Relaxed structures from a DFT study of interstitial Ti in GaN (P63mc)

They can include metastable forms, forms that only their symmetry keeps from distorting, and reference structures, such as a clean host or a free molecule. Many lattices were held, and may come from another functional. Learned potentials proposed many of the starting structures, and made any amorphous part.

A supercell with the defect (78 Ga, 78 N and 1 Ti atoms, charge +1, net moment 3 μB), relaxed in HSE06:
157
Lattice="11.1438 -2.7574 5.1846 -1.592 -8.2721 10.3692 6.3679 -5.5148 -10.3692" pbc="T T T"
N 7.876 -6.478 -8.449
Ga 6.321 -7.375 -7.776
N 6.356 -7.353 -5.829
N 9.553 -7.352 -5.819
N 12.744 -7.359 -5.824
N 4.77 -4.598 -5.824
Ga 6.356 -9.188 -5.195
Ga 4.767 -6.433 -5.185
Ga 7.951 -6.441 -5.193
Ga 11.153 -6.435 -5.189
N 6.353 -9.176 -3.248
N 9.565 -9.18 -3.249
N 12.728 -9.192 -3.231
N 15.893 -9.193 -3.238
N 4.769 -6.429 -3.233
N 7.96 -6.44 -3.244
N 11.148 -6.43 -3.238
N 3.183 -3.671 -3.224
N 6.37 -3.695 -3.247
Ga 7.959 -10.062 -2.654
Ga 4.778 -10.106 -2.591
Ga 11.142 -10.109 -2.592
Ga 14.31 -10.117 -2.59
Ga 12.735 -7.355 -2.595
Ga 15.9 -7.357 -2.592
Ga 6.361 -7.341 -2.601
Ga 9.558 -7.344 -2.608
Ga 4.774 -4.595 -2.595
Ga 7.967 -4.606 -2.608
N 7.958 -9.954 -0.704
N 9.567 -7.331 -0.656
N 7.983 -4.614 -0.656
N 6.372 -12.868 -0.599
N 4.777 -10.103 -0.635
N 11.143 -10.11 -0.637
N 14.325 -10.115 -0.638
N 3.181 -7.351 -0.639
N 12.743 -7.353 -0.642
N 6.359 -7.321 -0.648
N 4.775 -4.585 -0.64
N 11.159 -4.588 -0.638
N 3.184 -1.833 -0.601
Ga 7.962 -11.696 -0.122
Ga 1.373 -1.044 -0.124
Ga 4.764 -11.94 0.016
Ga 11.158 -11.944 0.014
Ga 14.33 -11.949 0.001
Ga 3.18 -9.186 0.005
Ga 12.741 -9.188 -0.001
Ga 6.333 -9.135 0.001
Ga 9.588 -9.141 -0.002
Ga 4.765 -6.422 -0.002
Ga 7.97 -6.439 -0.008
Ga 11.157 -6.429 -0.017
Ga 14.328 -6.434 0.003
Ga 3.178 -3.686 0.013
Ga 6.401 -3.731 -0.004
Ti 7.961 -13.789 0.917
N 7.959 -11.861 1.924
N 6.359 -9.172 1.95
N 9.561 -9.179 1.944
N 7.962 -6.439 1.944
N 11.146 -6.45 1.934
N 6.375 -3.692 1.942
N 9.537 -3.672 1.932
N 4.752 -11.935 1.965
N 11.168 -11.937 1.963
N 14.334 -11.947 1.956
N 3.179 -9.186 1.958
N 12.74 -9.188 1.953
N 1.591 -6.437 1.958
N 4.769 -6.433 1.952
N 3.178 -3.698 1.964
Ga 11.109 -4.617 2.526
Ga 12.752 -12.87 2.596
Ga 6.315 -12.837 2.633
Ga 9.605 -12.837 2.636
Ga 4.768 -10.093 2.598
Ga 7.961 -10.065 2.595
Ga 11.151 -10.096 2.594
Ga 14.328 -10.11 2.593
Ga 3.181 -7.351 2.599
Ga 9.55 -7.352 2.587
Ga 12.737 -7.353 2.592
Ga 6.362 -7.34 2.591
Ga 1.577 -4.606 2.597
Ga 4.781 -4.603 2.593
Ga 7.96 -4.606 2.586
Ga 3.183 -1.895 2.632
Ga 6.411 -1.862 2.597
N 14.329 -15.63 4.548
N 12.74 -12.869 4.548
N 7.959 -10.113 4.541
N 11.144 -10.112 4.548
N 6.359 -7.35 4.542
N 9.528 -7.378 4.54
N 12.729 -7.352 4.547
N 11.009 -4.674 4.479
N 4.77 -4.599 4.543
N 7.928 -4.608 4.538
N 6.366 -12.869 4.551
N 9.559 -12.865 4.556
N 1.597 -10.11 4.558
N 4.775 -10.11 4.554
N 3.184 -7.353 4.557
N 1.587 -4.594 4.553
Ga 12.736 -14.705 5.189
Ga 4.765 -11.954 5.177
Ga 7.959 -11.946 5.181
Ga 11.158 -11.944 5.197
Ga 3.186 -9.189 5.193
Ga 6.374 -9.185 5.172
Ga 9.548 -9.206 5.187
Ga 12.735 -9.195 5.188
Ga 11.11 -6.49 5.187
Ga 1.598 -6.433 5.195
Ga 4.773 -6.435 5.189
Ga 7.949 -6.442 5.184
Ga 3.186 -3.682 5.177
Ga 6.351 -3.68 5.186
Ga 9.486 -3.678 5.185
N 12.73 -14.702 7.138
N 7.964 -11.952 7.133
N 11.149 -11.947 7.144
N 6.389 -9.189 7.121
N 9.558 -9.201 7.137
N 11.127 -6.45 7.135
N 4.775 -6.437 7.147
N 7.955 -6.438 7.136
N 3.195 -9.195 7.164
N 1.596 -6.422 7.165
Ga 4.819 -10.132 7.712
Ga 9.56 -12.866 7.775
Ga 12.737 -12.866 7.784
Ga 1.595 -10.114 7.786
Ga 7.973 -10.116 7.77
Ga 11.148 -10.112 7.784
Ga 0.002 -7.35 7.79
Ga 3.19 -7.35 7.787
Ga 6.37 -7.356 7.777
Ga 9.539 -7.366 7.778
N 4.914 -10.187 9.661
N 7.998 -10.114 9.721
N 11.161 -10.111 9.741
N 6.371 -7.358 9.732
N 9.548 -7.359 9.729
N 3.183 -7.353 9.769
Ga 3.405 -9.315 10.244
Ga 7.966 -11.95 10.351
Ga 11.152 -11.945 10.375
Ga 6.437 -9.19 10.369
Ga 9.573 -9.191 10.374
N 11.14 -11.95 12.348
N 3.269 -9.235 12.292
N 6.393 -9.194 12.32
N 9.564 -9.191 12.334
Ga 7.975 -10.116 12.963

A supercell with the defect (78 Ga, 78 N and 1 Ti atoms, charge +1, net moment 1 μB), relaxed in HSE06:
157
Lattice="11.1438 -2.7574 5.1846 -1.592 -8.2721 10.3692 6.3679 -5.5148 -10.3692" pbc="T T T"
N 8.008 -6.429 -8.493
Ga 6.37 -7.355 -7.795
N 12.743 -7.356 -5.798
N 6.373 -7.343 -5.847
N 4.771 -4.605 -5.838
N 9.532 -7.372 -5.748
Ga 6.363 -9.181 -5.196
Ga 4.773 -6.436 -5.191
Ga 7.948 -6.437 -5.162
Ga 11.146 -6.427 -5.179
N 6.38 -3.736 -3.29
N 6.355 -9.175 -3.246
N 9.562 -9.202 -3.217
N 12.737 -9.194 -3.222
N 15.922 -9.19 -3.242
N 4.771 -6.431 -3.237
N 7.962 -6.449 -3.223
N 11.148 -6.435 -3.223
N 3.18 -3.675 -3.234
Ga 4.775 -10.102 -2.594
Ga 7.95 -10.078 -2.624
Ga 11.152 -10.119 -2.576
Ga 14.327 -10.114 -2.589
Ga 9.562 -7.359 -2.596
Ga 12.738 -7.355 -2.59
Ga 15.91 -7.356 -2.599
Ga 6.358 -7.342 -2.591
Ga 4.771 -4.591 -2.606
Ga 7.971 -4.617 -2.591
N 7.922 -9.957 -0.672
N 2.924 -1.858 -0.669
N 6.385 -12.888 -0.612
N 9.478 -12.712 -0.634
N 4.773 -10.106 -0.637
N 11.158 -10.109 -0.626
N 14.331 -10.115 -0.638
N 9.577 -7.358 -0.646
N 12.748 -7.354 -0.639
N 3.183 -7.349 -0.64
N 6.346 -7.311 -0.639
N 8.018 -4.671 -0.645
N 4.764 -4.551 -0.645
N 11.163 -4.601 -0.639
Ga 7.918 -11.714 -0.07
Ga 1.298 -1.002 -0.117
Ga 4.763 -11.941 0.005
Ga 11.127 -11.943 0.024
Ga 14.324 -11.948 -0.002
Ga 3.181 -9.186 0.005
Ga 9.583 -9.169 -0.004
Ga 12.747 -9.186 0.002
Ga 6.317 -9.126 0.005
Ga 7.984 -6.477 0.001
Ga 4.753 -6.403 -0.003
Ga 11.159 -6.438 -0.011
Ga 14.333 -6.438 0
Ga 6.444 -3.797 -0.006
Ga 3.138 -3.652 0.008
N 7.984 -11.983 1.918
N 9.555 -9.2 1.947
N 11.138 -6.451 1.942
N 6.353 -3.659 1.936
N 9.522 -3.667 1.93
N 4.776 -11.948 1.957
N 11.16 -11.931 1.979
N 14.327 -11.948 1.953
N 3.189 -9.19 1.959
N 6.368 -9.195 1.955
N 12.744 -9.185 1.954
N 1.603 -6.437 1.96
N 4.772 -6.431 1.951
N 7.957 -6.437 1.95
N 3.179 -3.685 1.967
N 9.502 -14.628 2.242
Ga 11.095 -4.612 2.532
Ga 6.356 -12.858 2.594
Ga 12.744 -12.864 2.599
Ga 4.772 -10.104 2.6
Ga 7.968 -10.11 2.581
Ga 11.161 -10.091 2.6
Ga 14.328 -10.109 2.591
Ga 3.189 -7.355 2.604
Ga 9.543 -7.361 2.589
Ga 12.736 -7.351 2.596
Ga 6.365 -7.347 2.586
Ga 1.585 -4.608 2.597
Ga 4.775 -4.599 2.593
Ga 7.943 -4.592 2.586
Ga 6.349 -1.823 2.62
Ga 9.616 -12.784 2.749
Ga 3.172 -1.916 2.713
N 14.322 -15.623 4.546
N 6.386 -12.883 4.528
N 7.966 -10.127 4.524
N 9.522 -7.38 4.54
N 12.714 -7.368 4.549
N 6.36 -7.346 4.53
N 10.946 -4.662 4.488
N 4.759 -4.597 4.546
N 7.898 -4.605 4.536
N 12.737 -12.863 4.554
N 1.608 -10.11 4.569
N 4.781 -10.117 4.559
N 11.149 -10.111 4.554
N 3.193 -7.361 4.562
N 1.587 -4.596 4.552
N 9.563 -12.824 4.656
Ga 4.777 -11.979 5.144
Ga 6.393 -9.18 5.14
Ga 12.731 -14.697 5.197
Ga 7.946 -11.939 5.218
Ga 11.172 -11.928 5.236
Ga 3.192 -9.193 5.212
Ga 9.551 -9.207 5.183
Ga 12.736 -9.194 5.19
Ga 11.105 -6.482 5.176
Ga 1.608 -6.434 5.193
Ga 4.778 -6.435 5.188
Ga 7.946 -6.439 5.18
Ga 3.177 -3.699 5.213
Ga 6.334 -3.676 5.197
Ga 9.446 -3.672 5.18
N 12.738 -14.7 7.145
N 6.43 -9.172 7.079
N 9.574 -9.191 7.133
N 1.586 -6.424 7.15
N 4.781 -6.439 7.141
N 7.962 -6.432 7.135
N 11.146 -6.432 7.129
N 7.957 -11.945 7.161
N 11.162 -11.943 7.175
N 3.208 -9.212 7.208
Ga 4.888 -10.17 7.605
Ga 9.562 -12.869 7.778
Ga 12.749 -12.865 7.798
Ga 1.546 -10.115 7.776
Ga 7.992 -10.105 7.779
Ga 11.158 -10.104 7.79
Ga -0.001 -7.354 7.774
Ga 6.372 -7.355 7.77
Ga 9.551 -7.354 7.774
Ga 3.183 -7.333 7.797
N 5.204 -10.35 9.516
N 8.066 -10.115 9.727
N 11.18 -10.108 9.738
N 6.354 -7.366 9.731
N 9.552 -7.349 9.727
Ga 3.685 -9.552 10.043
Ga 7.978 -11.956 10.348
Ga 11.149 -11.945 10.36
Ga 6.512 -9.193 10.367
Ga 9.61 -9.181 10.379
Ti 1.963 -8.527 11.024
N 11.112 -11.941 12.315
N 6.356 -9.19 12.314
N 9.552 -9.186 12.339
Ga 7.955 -10.112 12.96
